Relaxed structures from a DFT study of Re at the Σ5 (210)[001] symmetric tilt grain boundary in bcc Mo

They can include metastable forms and reference structures, such as a clean host or a free molecule. Learned potentials proposed many of the starting structures, and made any amorphous part.

A periodic cell (Mo145Re), relaxed in r2SCAN with the first 21 atoms held:
146
Lattice="12.6031 0 0 0 7.0453 0 0 0 26.1918" pbc="T T T"
Mo 9.452 1.679 0
Mo 4.401 1.765 0.131
Mo 6.965 1.769 0.29
Mo 2.405 4.184 1.033
Mo 5.536 4.225 1.046
Mo 8.645 4.182 1.039
Mo 11.814 4.15 1.012
Mo 0.781 6.439 1.406
Mo 10.29 6.401 1.434
Mo 7.126 6.347 1.508
Mo 3.927 6.376 1.476
Mo 11.779 6.347 24.684
Mo 2.375 6.376 24.716
Mo 5.52 6.439 24.786
Mo 8.614 6.401 24.758
Mo 0.765 4.225 25.146
Mo 3.897 4.184 25.158
Mo 7.091 4.15 25.18
Mo 10.26 4.182 25.152
Mo 11.94 1.769 25.902
Mo 1.901 1.765 26.061
Mo 11.82 1.422 2.277
Mo 2.427 1.412 2.372
Mo 5.528 1.391 2.484
Mo 8.661 1.396 2.451
Mo 0.813 3.532 3.033
Mo 10.243 3.529 3.042
Mo 3.973 3.541 3.074
Mo 7.092 3.531 3.087
Mo 2.376 5.671 3.706
Mo 5.525 5.661 3.745
Mo 8.681 5.658 3.718
Mo 11.835 5.671 3.665
Mo 0.801 0.701 4.409
Mo 10.265 0.694 4.421
Mo 3.943 0.703 4.453
Mo 7.101 0.7 4.463
Mo 11.83 2.836 5.113
Mo 2.373 2.839 5.151
Mo 5.52 2.843 5.197
Mo 8.676 2.838 5.164
Mo 0.802 4.941 5.819
Mo 10.255 4.942 5.821
Mo 3.945 4.949 5.854
Mo 7.096 4.949 5.856
Mo 8.675 0.008 6.548
Mo 11.834 0.008 6.514
Mo 2.37 0.007 6.555
Mo 5.514 0.009 6.585
Mo 0.797 2.114 7.247
Mo 10.252 2.11 7.243
Mo 3.94 2.119 7.28
Mo 7.093 2.118 7.277
Mo 8.673 4.222 7.933
Mo 11.827 4.219 7.906
Mo 2.37 4.222 7.954
Mo 5.518 4.225 7.981
Mo 0.804 6.36 8.645
Mo 10.247 6.359 8.636
Mo 3.941 6.36 8.691
Mo 7.079 6.366 8.673
Mo 2.368 1.39 9.399
Mo 5.511 1.393 9.426
Mo 8.668 1.399 9.385
Mo 11.822 1.397 9.366
Mo 0.766 3.521 10.03
Mo 10.245 3.527 10.008
Mo 3.935 3.529 10.066
Mo 7.11 3.528 10.054
Mo 8.687 5.666 10.642
Mo 11.81 5.666 10.622
Mo 2.317 5.642 10.751
Mo 5.548 5.641 10.791
Mo 0.828 0.679 11.634
Mo 10.241 0.713 11.604
Mo 3.944 0.607 11.691
Mo 7.048 0.666 11.661
Mo 2.335 2.888 12.064
Mo 5.535 2.899 12.079
Mo 8.698 2.869 12.063
Mo 11.79 2.866 12.059
Re 10.281 5.258 12.77
Mo 0.195 5.354 13.021
Mo 7.778 5.356 13.064
Mo 2.698 5.287 13.282
Mo 5.281 5.292 13.342
Mo 3.944 2.824 14.138
Mo 0.821 2.877 14.123
Mo 7.058 2.872 14.136
Mo 10.236 2.901 14.124
Mo 8.701 0.631 14.51
Mo 11.774 0.618 14.484
Mo 2.33 0.683 14.565
Mo 5.541 0.693 14.589
Mo 10.237 5.608 15.329
Mo 0.83 5.639 15.497
Mo 7.06 5.642 15.53
Mo 3.94 5.659 15.58
Mo 8.647 3.511 16.146
Mo 11.822 3.513 16.131
Mo 2.38 3.512 16.164
Mo 5.495 3.513 16.181
Mo 0.78 1.381 16.786
Mo 3.936 1.389 16.832
Mo 7.088 1.38 16.816
Mo 10.233 1.361 16.756
Mo 8.666 6.347 17.518
Mo 2.356 6.35 17.539
Mo 11.802 6.35 17.497
Mo 5.515 6.347 17.558
Mo 0.782 4.209 18.233
Mo 10.233 4.213 18.205
Mo 3.939 4.207 18.284
Mo 7.087 4.208 18.269
Mo 2.357 2.102 18.935
Mo 8.656 2.104 18.927
Mo 11.801 2.106 18.907
Mo 5.512 2.1 18.956
Mo 0.774 7.044 19.622
Mo 10.224 7.04 19.609
Mo 3.938 7.042 19.666
Mo 7.088 7.044 19.668
Mo 11.801 4.939 20.326
Mo 2.355 4.938 20.354
Mo 5.512 4.932 20.379
Mo 8.656 4.934 20.354
Mo 0.772 2.832 21.004
Mo 10.224 2.832 21.007
Mo 3.929 2.829 21.06
Mo 7.08 2.828 21.072
Mo 11.799 0.693 21.724
Mo 2.358 0.692 21.751
Mo 5.508 0.691 21.787
Mo 8.645 0.691 21.759
Mo 0.775 5.652 22.451
Mo 3.931 5.66 22.498
Mo 7.078 5.668 22.521
Mo 10.225 5.655 22.461
Mo 2.331 3.531 23.127
Mo 8.667 3.528 23.141
Mo 11.814 3.526 23.101
Mo 5.496 3.524 23.163
Mo 0.769 1.385 23.71
Mo 10.241 1.394 23.737
Mo 3.876 1.405 23.824
Mo 7.088 1.42 23.913

A periodic cell (Mo145Re), relaxed in r2SCAN with the first 21 atoms held:
146
Lattice="12.6031 0 0 0 7.0453 0 0 0 26.1918" pbc="T T T"
Mo 9.452 1.679 0
Mo 4.401 1.765 0.131
Mo 6.965 1.769 0.29
Mo 2.405 4.184 1.033
Mo 5.536 4.225 1.046
Mo 8.645 4.182 1.039
Mo 11.814 4.15 1.012
Mo 0.781 6.439 1.406
Mo 10.29 6.401 1.434
Mo 7.126 6.347 1.508
Mo 3.927 6.376 1.476
Mo 11.779 6.347 24.684
Mo 2.375 6.376 24.716
Mo 5.52 6.439 24.786
Mo 8.614 6.401 24.758
Mo 0.765 4.225 25.146
Mo 3.897 4.184 25.158
Mo 7.091 4.15 25.18
Mo 10.26 4.182 25.152
Mo 11.94 1.769 25.902
Mo 1.901 1.765 26.061
Mo 11.819 1.422 2.278
Mo 2.431 1.411 2.37
Mo 5.534 1.391 2.485
Mo 8.664 1.396 2.454
Mo 0.814 3.529 3.029
Mo 10.244 3.53 3.044
Mo 3.978 3.538 3.07
Mo 7.098 3.533 3.091
Mo 2.382 5.668 3.698
Mo 5.533 5.66 3.745
Mo 8.686 5.659 3.728
Mo 11.838 5.671 3.664
Mo 0.804 0.699 4.404
Mo 3.951 0.702 4.449
Mo 10.268 0.696 4.426
Mo 7.109 0.7 4.468
Mo 2.38 2.838 5.138
Mo 11.833 2.837 5.113
Mo 5.532 2.842 5.198
Mo 8.683 2.837 5.176
Mo 0.806 4.942 5.813
Mo 3.958 4.949 5.846
Mo 10.258 4.941 5.826
Mo 7.109 4.949 5.865
Mo 2.382 0.009 6.534
Mo 11.831 0.008 6.512
Mo 5.532 0.008 6.586
Mo 8.685 0.005 6.57
Mo 0.804 2.111 7.236
Mo 3.954 2.118 7.27
Mo 7.106 2.118 7.287
Mo 10.257 2.113 7.255
Mo 2.382 4.221 7.923
Mo 11.833 4.221 7.905
Mo 5.534 4.224 7.984
Mo 8.685 4.222 7.963
Mo 0.803 6.36 8.631
Mo 10.247 6.36 8.648
Mo 3.968 6.364 8.669
Mo 7.106 6.361 8.696
Mo 2.379 1.397 9.379
Mo 5.534 1.39 9.428
Mo 8.679 1.393 9.405
Mo 11.83 1.399 9.363
Mo 0.794 3.527 10.004
Mo 10.277 3.521 10.033
Mo 3.933 3.526 10.051
Mo 7.108 3.53 10.071
Mo 2.359 5.662 10.637
Mo 11.84 5.67 10.623
Mo 8.737 5.644 10.745
Mo 5.508 5.635 10.803
Mo 0.808 0.713 11.599
Mo 10.213 0.677 11.63
Mo 7.086 0.607 11.695
Mo 3.991 0.662 11.659
Mo 2.336 2.879 12.061
Mo 5.501 2.897 12.08
Mo 8.703 2.881 12.068
Mo 11.848 2.855 12.056
Re 0.735 5.259 12.768
Mo 10.806 5.319 13.012
Mo 3.225 5.381 13.071
Mo 8.292 5.287 13.262
Mo 5.715 5.283 13.361
Mo 7.076 2.82 14.141
Mo 0.783 2.902 14.12
Mo 3.96 2.875 14.131
Mo 10.198 2.866 14.131
Mo 2.31 0.635 14.505
Mo 11.838 0.61 14.48
Mo 5.472 0.695 14.591
Mo 8.681 0.674 14.572
Mo 0.768 5.608 15.326
Mo 3.95 5.644 15.537
Mo 10.176 5.632 15.491
Mo 7.075 5.657 15.583
Mo 2.359 3.514 16.139
Mo 11.785 3.509 16.131
Mo 5.511 3.512 16.182
Mo 8.626 3.507 16.171
Mo 0.767 1.362 16.749
Mo 3.918 1.383 16.81
Mo 7.069 1.385 16.838
Mo 10.221 1.375 16.794
Mo 2.337 6.35 17.511
Mo 8.649 6.345 17.547
Mo 11.802 6.347 17.494
Mo 5.495 6.346 17.56
Mo 0.771 4.213 18.198
Mo 10.222 4.207 18.239
Mo 3.922 4.209 18.262
Mo 7.071 4.204 18.294
Mo 2.344 2.107 18.916
Mo 8.644 2.099 18.945
Mo 11.796 2.103 18.907
Mo 5.493 2.099 18.956
Mo 0.771 7.041 19.6
Mo 10.221 7.041 19.631
Mo 3.917 7.043 19.653
Mo 7.069 7.04 19.683
Mo 2.345 4.939 20.341
Mo 11.799 4.938 20.326
Mo 5.495 4.931 20.379
Mo 8.648 4.932 20.367
Mo 0.768 2.832 20.991
Mo 3.916 2.828 21.05
Mo 10.22 2.828 21.021
Mo 7.067 2.827 21.083
Mo 2.349 0.694 21.74
Mo 11.797 0.691 21.723
Mo 5.495 0.691 21.787
Mo 8.636 0.688 21.77
Mo 0.771 5.652 22.445
Mo 3.92 5.66 22.49
Mo 7.068 5.664 22.529
Mo 10.221 5.653 22.468
Mo 2.327 3.533 23.12
Mo 8.663 3.525 23.15
Mo 11.812 3.526 23.1
Mo 5.489 3.523 23.164
Mo 0.767 1.384 23.708
Mo 10.24 1.394 23.739
Mo 3.869 1.405 23.82
Mo 7.079 1.419 23.917

A periodic cell (Mo145Re), relaxed in r2SCAN with the first 21 atoms held:
146
Lattice="12.6031 0 0 0 7.0453 0 0 0 26.1918" pbc="T T T"
Mo 9.452 1.679 0
Mo 4.401 1.765 0.131
Mo 6.965 1.769 0.29
Mo 2.405 4.184 1.033
Mo 5.536 4.225 1.046
Mo 8.645 4.182 1.039
Mo 11.814 4.15 1.012
Mo 0.781 6.439 1.406
Mo 10.29 6.401 1.434
Mo 7.126 6.347 1.508
Mo 3.927 6.376 1.476
Mo 11.779 6.347 24.684
Mo 2.375 6.376 24.716
Mo 5.52 6.439 24.786
Mo 8.614 6.401 24.758
Mo 0.765 4.225 25.146
Mo 3.897 4.184 25.158
Mo 7.091 4.15 25.18
Mo 10.26 4.182 25.152
Mo 11.94 1.769 25.902
Mo 1.901 1.765 26.061
Mo 11.82 1.421 2.277
Mo 2.431 1.409 2.369
Mo 5.534 1.388 2.484
Mo 8.664 1.394 2.453
Mo 0.815 3.526 3.029
Mo 10.244 3.528 3.044
Mo 3.979 3.536 3.071
Mo 7.097 3.53 3.092
Mo 2.383 5.665 3.699
Mo 5.534 5.657 3.744
Mo 8.686 5.656 3.726
Mo 11.838 5.668 3.663
Mo 0.805 0.695 4.404
Mo 10.268 0.691 4.426
Mo 3.952 0.698 4.45
Mo 7.109 0.697 4.47
Mo 2.381 2.833 5.138
Mo 11.834 2.831 5.11
Mo 5.532 2.838 5.197
Mo 8.683 2.833 5.174
Mo 0.808 4.937 5.813
Mo 3.96 4.944 5.849
Mo 10.259 4.936 5.826
Mo 7.109 4.944 5.866
Mo 2.384 0.003 6.538
Mo 11.834 0.002 6.51
Mo 5.533 0.004 6.587
Mo 8.685 0 6.567
Mo 0.805 2.106 7.235
Mo 3.955 2.112 7.275
Mo 7.106 2.113 7.288
Mo 10.258 2.106 7.252
Mo 2.383 4.212 7.922
Mo 11.832 4.213 7.897
Mo 5.538 4.218 7.981
Mo 8.686 4.214 7.963
Mo 0.805 6.352 8.633
Mo 3.967 6.356 8.679
Mo 7.107 6.355 8.697
Mo 10.251 6.352 8.65
Mo 2.381 1.388 9.384
Mo 5.534 1.382 9.431
Mo 8.682 1.385 9.405
Mo 11.833 1.391 9.356
Mo 0.792 3.519 10.004
Mo 10.279 3.513 10.031
Mo 3.935 3.519 10.055
Mo 7.108 3.524 10.073
Mo 2.363 5.643 10.638
Mo 11.836 5.658 10.615
Mo 8.736 5.639 10.736
Mo 5.518 5.624 10.808
Mo 0.824 0.702 11.602
Mo 10.229 0.675 11.628
Mo 7.075 0.608 11.692
Mo 3.97 0.661 11.685
Re 2.339 2.858 12.044
Mo 11.85 2.827 12.052
Mo 5.492 2.884 12.079
Mo 8.706 2.872 12.066
Mo 0.711 5.273 12.792
Mo 10.755 5.293 12.984
Mo 3.213 5.356 13.075
Mo 8.257 5.288 13.247
Mo 5.687 5.282 13.374
Mo 7.068 2.829 14.137
Mo 0.798 2.895 14.108
Mo 3.948 2.873 14.127
Mo 10.201 2.868 14.131
Mo 2.311 0.638 14.51
Mo 11.83 0.615 14.498
Mo 5.464 0.705 14.59
Mo 8.675 0.679 14.573
Mo 0.775 5.623 15.359
Mo 10.176 5.643 15.475
Mo 3.944 5.652 15.536
Mo 7.072 5.664 15.58
Mo 2.358 3.521 16.138
Mo 11.787 3.522 16.126
Mo 5.509 3.52 16.184
Mo 8.625 3.514 16.166
Mo 0.764 1.379 16.754
Mo 3.917 1.393 16.811
Mo 7.068 1.394 16.836
Mo 10.219 1.385 16.795
Mo 2.334 6.358 17.512
Mo 8.649 6.352 17.545
Mo 11.8 6.356 17.496
Mo 5.493 6.354 17.559
Mo 0.769 4.218 18.204
Mo 10.221 4.216 18.233
Mo 3.921 4.217 18.264
Mo 7.07 4.211 18.292
Mo 2.343 2.114 18.917
Mo 8.643 2.106 18.943
Mo 11.795 2.112 18.907
Mo 5.493 2.106 18.957
Mo 0.769 0.003 19.602
Mo 10.219 0.001 19.63
Mo 3.917 0.004 19.654
Mo 7.069 0.001 19.681
Mo 2.344 4.945 20.343
Mo 11.797 4.944 20.326
Mo 5.495 4.937 20.379
Mo 8.647 4.938 20.366
Mo 0.767 2.837 20.992
Mo 10.219 2.834 21.02
Mo 3.916 2.834 21.051
Mo 7.066 2.832 21.082
Mo 2.349 0.698 21.741
Mo 11.796 0.697 21.724
Mo 5.495 0.695 21.787
Mo 8.635 0.693 21.768
Mo 0.77 5.656 22.446
Mo 3.92 5.664 22.491
Mo 7.068 5.668 22.529
Mo 10.22 5.658 22.468
Mo 2.326 3.536 23.12
Mo 8.663 3.529 23.149
Mo 11.811 3.53 23.1
Mo 5.489 3.526 23.163
Mo 0.766 1.387 23.709
Mo 10.24 1.397 23.739
Mo 3.868 1.408 23.82
Mo 7.079 1.422 23.916

A periodic cell (Mo145Re), relaxed in r2SCAN with the first 21 atoms held:
146
Lattice="12.6031 0 0 0 7.0453 0 0 0 26.1918" pbc="T T T"
Mo 9.452 1.679 0
Mo 4.401 1.765 0.131
Mo 6.965 1.769 0.29
Mo 2.405 4.184 1.033
Mo 5.536 4.225 1.046
Mo 8.645 4.182 1.039
Mo 11.814 4.15 1.012
Mo 0.781 6.439 1.406
Mo 10.29 6.401 1.434
Mo 7.126 6.347 1.508
Mo 3.927 6.376 1.476
Mo 11.779 6.347 24.684
Mo 2.375 6.376 24.716
Mo 5.52 6.439 24.786
Mo 8.614 6.401 24.758
Mo 0.765 4.225 25.146
Mo 3.897 4.184 25.158
Mo 7.091 4.15 25.18
Mo 10.26 4.182 25.152
Mo 11.94 1.769 25.902
Mo 1.901 1.765 26.061
Mo 11.82 1.42 2.277
Mo 2.43 1.409 2.37
Mo 5.533 1.387 2.483
Mo 8.663 1.394 2.453
Mo 0.815 3.526 3.029
Mo 10.243 3.526 3.043
Mo 3.977 3.536 3.072
Mo 7.096 3.529 3.091
Mo 2.382 5.665 3.7
Mo 5.532 5.657 3.744
Mo 8.684 5.655 3.725
Mo 11.837 5.667 3.664
Mo 0.803 0.694 4.404
Mo 10.267 0.691 4.425
Mo 3.95 0.698 4.451
Mo 7.107 0.697 4.469
Mo 2.379 2.833 5.139
Mo 11.832 2.83 5.111
Mo 5.529 2.839 5.199
Mo 8.68 2.832 5.171
Mo 0.806 4.937 5.813
Mo 3.955 4.944 5.849
Mo 10.257 4.935 5.824
Mo 7.106 4.944 5.864
Mo 2.38 0.003 6.537
Mo 11.832 0.001 6.515
Mo 5.528 0.002 6.589
Mo 8.682 0.001 6.562
Mo 0.802 2.105 7.238
Mo 3.951 2.113 7.273
Mo 7.103 2.113 7.286
Mo 10.255 2.104 7.252
Mo 2.382 4.215 7.924
Mo 8.678 4.215 7.949
Mo 11.832 4.208 7.898
Mo 5.53 4.216 7.991
Mo 0.803 6.352 8.635
Mo 10.25 6.35 8.65
Mo 3.961 6.356 8.676
Mo 7.1 6.355 8.691
Mo 2.377 1.389 9.38
Mo 5.528 1.379 9.438
Mo 8.678 1.385 9.398
Mo 11.828 1.388 9.367
Mo 0.783 3.517 10.008
Mo 10.27 3.512 10.025
Mo 3.932 3.52 10.057
Mo 7.113 3.522 10.07
Mo 11.829 5.651 10.61
Mo 2.353 5.645 10.651
Mo 8.72 5.637 10.704
Mo 5.523 5.625 10.828
Mo 0.814 0.699 11.616
Mo 10.237 0.681 11.641
Mo 3.976 0.642 11.668
Mo 7.079 0.617 11.688
Re 11.828 2.825 12.041
Mo 2.321 2.866 12.059
Mo 5.51 2.9 12.084
Mo 8.717 2.855 12.064
Mo 0.599 5.279 12.824
Mo 10.627 5.27 12.929
Mo 3.086 5.367 13.112
Mo 8.133 5.304 13.194
Mo 5.585 5.276 13.394
Mo 7.066 2.832 14.138
Mo 0.78 2.892 14.111
Mo 3.949 2.862 14.132
Mo 10.213 2.866 14.126
Mo 11.812 0.602 14.484
Mo 2.302 0.656 14.528
Mo 5.482 0.705 14.602
Mo 8.685 0.67 14.557
Mo 0.792 5.626 15.383
Mo 10.17 5.633 15.444
Mo 3.934 5.657 15.551
Mo 7.066 5.661 15.571
Mo 2.361 3.521 16.142
Mo 11.789 3.521 16.127
Mo 5.501 3.519 16.184
Mo 8.622 3.513 16.162
Mo 0.764 1.382 16.761
Mo 3.917 1.393 16.819
Mo 7.069 1.391 16.834
Mo 10.218 1.382 16.787
Mo 2.332 6.358 17.518
Mo 8.651 6.351 17.538
Mo 11.796 6.354 17.491
Mo 5.494 6.351 17.562
Mo 0.768 4.216 18.21
Mo 10.219 4.215 18.229
Mo 3.92 4.215 18.268
Mo 7.071 4.21 18.288
Mo 2.342 2.112 18.921
Mo 8.643 2.105 18.94
Mo 11.793 2.111 18.906
Mo 5.494 2.105 18.959
Mo 0.766 0.002 19.605
Mo 10.217 0 19.625
Mo 3.917 0.002 19.658
Mo 7.07 0 19.68
Mo 2.343 4.944 20.345
Mo 11.795 4.943 20.325
Mo 5.496 4.936 20.38
Mo 8.647 4.936 20.363
Mo 0.765 2.836 20.995
Mo 10.218 2.833 21.017
Mo 3.916 2.833 21.053
Mo 7.067 2.83 21.081
Mo 2.348 0.697 21.744
Mo 11.795 0.696 21.723
Mo 5.496 0.694 21.788
Mo 8.636 0.692 21.766
Mo 0.769 5.655 22.447
Mo 3.92 5.663 22.494
Mo 7.068 5.668 22.528
Mo 10.219 5.657 22.466
Mo 2.326 3.535 23.122
Mo 8.662 3.529 23.147
Mo 11.811 3.529 23.1
Mo 5.489 3.525 23.164
Mo 0.765 1.386 23.709
Mo 10.239 1.396 23.738
Mo 3.869 1.407 23.821
Mo 7.08 1.422 23.916

A periodic cell (Mo145Re), relaxed in r2SCAN with the first 21 atoms held:
146
Lattice="12.6031 0 0 0 7.0453 0 0 0 26.1918" pbc="T T T"
Mo 9.452 1.679 0
Mo 4.401 1.765 0.131
Mo 6.965 1.769 0.29
Mo 2.405 4.184 1.033
Mo 5.536 4.225 1.046
Mo 8.645 4.182 1.039
Mo 11.814 4.15 1.012
Mo 0.781 6.439 1.406
Mo 10.29 6.401 1.434
Mo 7.126 6.347 1.508
Mo 3.927 6.376 1.476
Mo 11.779 6.347 24.684
Mo 2.375 6.376 24.716
Mo 5.52 6.439 24.786
Mo 8.614 6.401 24.758
Mo 0.765 4.225 25.146
Mo 3.897 4.184 25.158
Mo 7.091 4.15 25.18
Mo 10.26 4.182 25.152
Mo 11.94 1.769 25.902
Mo 1.901 1.765 26.061
Mo 11.821 1.42 2.276
Mo 2.431 1.407 2.369
Mo 5.534 1.386 2.485
Mo 8.664 1.392 2.453
Mo 0.816 3.525 3.029
Mo 10.244 3.525 3.043
Mo 3.979 3.534 3.071
Mo 7.098 3.527 3.091
Mo 2.384 5.663 3.7
Mo 5.534 5.654 3.745
Mo 8.686 5.653 3.726
Mo 11.839 5.665 3.662
Mo 0.806 0.692 4.404
Mo 10.269 0.688 4.425
Mo 3.953 0.694 4.45
Mo 7.109 0.694 4.469
Mo 2.382 2.829 5.137
Mo 11.834 2.829 5.112
Mo 5.532 2.834 5.199
Mo 8.683 2.828 5.172
Mo 0.809 4.934 5.814
Mo 3.959 4.94 5.849
Mo 10.26 4.932 5.826
Mo 7.109 4.94 5.866
Mo 2.384 0 6.537
Mo 11.835 7.042 6.51
Mo 5.533 7.042 6.589
Mo 8.686 7.042 6.565
Mo 0.806 2.103 7.234
Mo 3.955 2.107 7.272
Mo 7.107 2.107 7.287
Mo 10.259 2.102 7.251
Mo 2.381 4.209 7.922
Mo 11.836 4.207 7.902
Mo 5.536 4.21 7.989
Mo 8.69 4.209 7.953
Mo 0.806 6.349 8.632
Mo 10.255 6.347 8.65
Mo 3.968 6.349 8.681
Mo 7.106 6.347 8.701
Mo 2.384 1.385 9.381
Mo 5.535 1.362 9.429
Mo 8.681 1.38 9.404
Mo 11.833 1.388 9.356
Mo 0.792 3.517 10.008
Mo 10.274 3.511 10.028
Mo 3.94 3.51 10.054
Mo 7.113 3.512 10.07
Mo 2.363 5.641 10.646
Mo 11.836 5.661 10.616
Mo 8.732 5.631 10.716
Mo 5.523 5.596 10.835
Mo 0.833 0.704 11.6
Mo 10.217 0.678 11.627
Mo 4.002 0.65 11.673
Mo 7.059 0.619 11.704
Re 5.513 2.831 12.05
Mo 11.835 2.828 12.052
Mo 2.351 2.884 12.058
Mo 8.697 2.875 12.065
Mo 0.646 5.292 12.815
Mo 10.677 5.29 12.956
Mo 3.132 5.416 13.113
Mo 8.181 5.327 13.223
Mo 5.622 5.217 13.39
Mo 7.065 2.835 14.129
Mo 0.797 2.912 14.107
Mo 3.96 2.872 14.12
Mo 10.191 2.88 14.129
Mo 11.819 0.615 14.501
Mo 2.308 0.664 14.523
Mo 5.474 0.709 14.598
Mo 8.678 0.686 14.566
Mo 0.782 5.637 15.382
Mo 10.173 5.648 15.464
Mo 3.941 5.659 15.55
Mo 7.065 5.666 15.571
Mo 2.36 3.528 16.138
Mo 11.787 3.53 16.122
Mo 5.504 3.519 16.183
Mo 8.622 3.521 16.164
Mo 0.762 1.391 16.759
Mo 3.917 1.397 16.812
Mo 7.067 1.396 16.83
Mo 10.22 1.393 16.794
Mo 2.334 6.364 17.518
Mo 8.649 6.358 17.542
Mo 11.796 6.361 17.498
Mo 5.494 6.355 17.561
Mo 0.768 4.223 18.207
Mo 10.22 4.221 18.232
Mo 3.92 4.219 18.267
Mo 7.07 4.215 18.29
Mo 2.342 2.117 18.919
Mo 8.643 2.11 18.941
Mo 11.793 2.118 18.906
Mo 5.493 2.108 18.956
Mo 0.768 0.007 19.604
Mo 10.217 0.005 19.628
Mo 3.917 0.007 19.657
Mo 7.069 0.005 19.68
Mo 2.343 4.948 20.345
Mo 11.795 4.947 20.327
Mo 5.495 4.939 20.379
Mo 8.646 4.941 20.365
Mo 0.766 2.84 20.994
Mo 10.218 2.837 21.018
Mo 3.916 2.836 21.052
Mo 7.066 2.834 21.081
Mo 2.348 0.7 21.743
Mo 11.795 0.7 21.723
Mo 5.495 0.697 21.787
Mo 8.635 0.695 21.768
Mo 0.77 5.658 22.446
Mo 3.92 5.666 22.492
Mo 7.068 5.67 22.529
Mo 10.22 5.66 22.467
Mo 2.326 3.537 23.121
Mo 8.662 3.53 23.147
Mo 11.811 3.532 23.101
Mo 5.489 3.528 23.163
Mo 0.766 1.388 23.708
Mo 10.239 1.398 23.738
Mo 3.868 1.409 23.82
Mo 7.08 1.423 23.917

A periodic cell (Mo145Re), relaxed in r2SCAN with the first 21 atoms held:
146
Lattice="12.6031 0 0 0 7.0453 0 0 0 26.1918" pbc="T T T"
Mo 9.452 1.679 0
Mo 4.401 1.765 0.131
Mo 6.965 1.769 0.29
Mo 2.405 4.184 1.033
Mo 5.536 4.225 1.046
Mo 8.645 4.182 1.039
Mo 11.814 4.15 1.012
Mo 0.781 6.439 1.406
Mo 10.29 6.401 1.434
Mo 7.126 6.347 1.508
Mo 3.927 6.376 1.476
Mo 11.779 6.347 24.684
Mo 2.375 6.376 24.716
Mo 5.52 6.439 24.786
Mo 8.614 6.401 24.758
Mo 0.765 4.225 25.146
Mo 3.897 4.184 25.158
Mo 7.091 4.15 25.18
Mo 10.26 4.182 25.152
Mo 11.94 1.769 25.902
Mo 1.901 1.765 26.061
Mo 11.824 1.421 2.277
Mo 2.429 1.41 2.372
Mo 8.665 1.394 2.45
Mo 5.531 1.389 2.483
Mo 0.816 3.531 3.036
Mo 10.247 3.527 3.042
Mo 3.976 3.538 3.074
Mo 7.096 3.527 3.086
Mo 2.381 5.669 3.707
Mo 5.529 5.657 3.742
Mo 8.688 5.655 3.716
Mo 11.841 5.67 3.666
Mo 0.807 0.698 4.413
Mo 10.273 0.691 4.422
Mo 3.947 0.7 4.455
Mo 7.108 0.696 4.46
Mo 11.838 2.832 5.114
Mo 2.379 2.837 5.154
Mo 5.525 2.838 5.191
Mo 8.685 2.833 5.16
Mo 0.81 4.939 5.824
Mo 10.266 4.938 5.82
Mo 3.951 4.945 5.855
Mo 7.104 4.944 5.853
Mo 8.687 0.002 6.548
Mo 11.845 0.004 6.516
Mo 2.378 0.003 6.561
Mo 5.521 0.005 6.576
Mo 10.264 2.105 7.243
Mo 0.808 2.111 7.253
Mo 3.949 2.116 7.281
Mo 7.104 2.109 7.273
Mo 8.686 4.212 7.922
Mo 11.843 4.214 7.907
Mo 2.38 4.216 7.966
Mo 5.525 4.219 7.965
Mo 10.261 6.354 8.639
Mo 0.816 6.355 8.655
Mo 3.951 6.356 8.689
Mo 7.097 6.357 8.672
Mo 2.38 1.381 9.415
Mo 5.525 1.388 9.413
Mo 8.681 1.391 9.384
Mo 11.836 1.391 9.367
Mo 0.783 3.518 10.039
Mo 7.123 3.518 10.043
Mo 10.247 3.521 10.01
Mo 3.958 3.525 10.067
Mo 11.821 5.65 10.63
Mo 8.688 5.652 10.626
Mo 5.574 5.638 10.74
Mo 2.356 5.63 10.796
Mo 0.831 0.662 11.65
Mo 10.269 0.705 11.614
Mo 3.942 0.611 11.685
Mo 7.086 0.679 11.665
Re 8.691 2.832 12.046
Mo 2.353 2.9 12.073
Mo 5.565 2.864 12.069
Mo 11.784 2.863 12.058
Mo 10.152 5.279 12.8
Mo 7.595 5.287 12.991
Mo 0.047 5.379 13.07
Mo 5.107 5.299 13.254
Mo 2.535 5.282 13.357
Mo 3.928 2.831 14.135
Mo 0.808 2.876 14.125
Mo 7.063 2.869 14.133
Mo 10.227 2.899 14.112
Mo 8.675 0.614 14.499
Mo 11.757 0.648 14.513
Mo 2.326 0.702 14.581
Mo 5.537 0.684 14.571
Mo 10.229 5.624 15.365
Mo 7.031 5.641 15.483
Mo 0.795 5.656 15.527
Mo 3.925 5.664 15.576
Mo 8.637 3.519 16.141
Mo 11.811 3.525 16.133
Mo 2.361 3.522 16.169
Mo 5.478 3.515 16.173
Mo 0.767 1.395 16.797
Mo 3.925 1.394 16.829
Mo 7.075 1.384 16.808
Mo 10.217 1.379 16.761
Mo 2.345 6.357 17.544
Mo 5.507 6.353 17.549
Mo 8.649 6.354 17.511
Mo 11.785 6.361 17.508
Mo 0.769 4.216 18.242
Mo 10.22 4.218 18.212
Mo 3.928 4.212 18.282
Mo 7.075 4.215 18.258
Mo 2.348 2.108 18.939
Mo 8.644 2.112 18.924
Mo 11.791 2.114 18.911
Mo 5.503 2.106 18.951
Mo 0.765 0.004 19.629
Mo 10.211 0.002 19.611
Mo 3.932 0.001 19.664
Mo 7.077 0.003 19.662
Mo 11.791 4.946 20.331
Mo 2.348 4.944 20.355
Mo 5.505 4.937 20.376
Mo 8.646 4.94 20.352
Mo 0.765 2.837 21.008
Mo 10.215 2.836 21.01
Mo 3.924 2.832 21.059
Mo 7.072 2.834 21.068
Mo 11.792 0.697 21.727
Mo 2.353 0.695 21.752
Mo 5.502 0.696 21.785
Mo 8.638 0.696 21.757
Mo 0.77 5.655 22.456
Mo 3.926 5.663 22.498
Mo 7.072 5.672 22.519
Mo 10.217 5.659 22.461
Mo 2.328 3.533 23.128
Mo 8.663 3.532 23.14
Mo 11.81 3.529 23.102
Mo 5.493 3.528 23.161
Mo 0.766 1.387 23.711
Mo 10.237 1.397 23.737
Mo 3.873 1.406 23.824
Mo 7.084 1.423 23.913
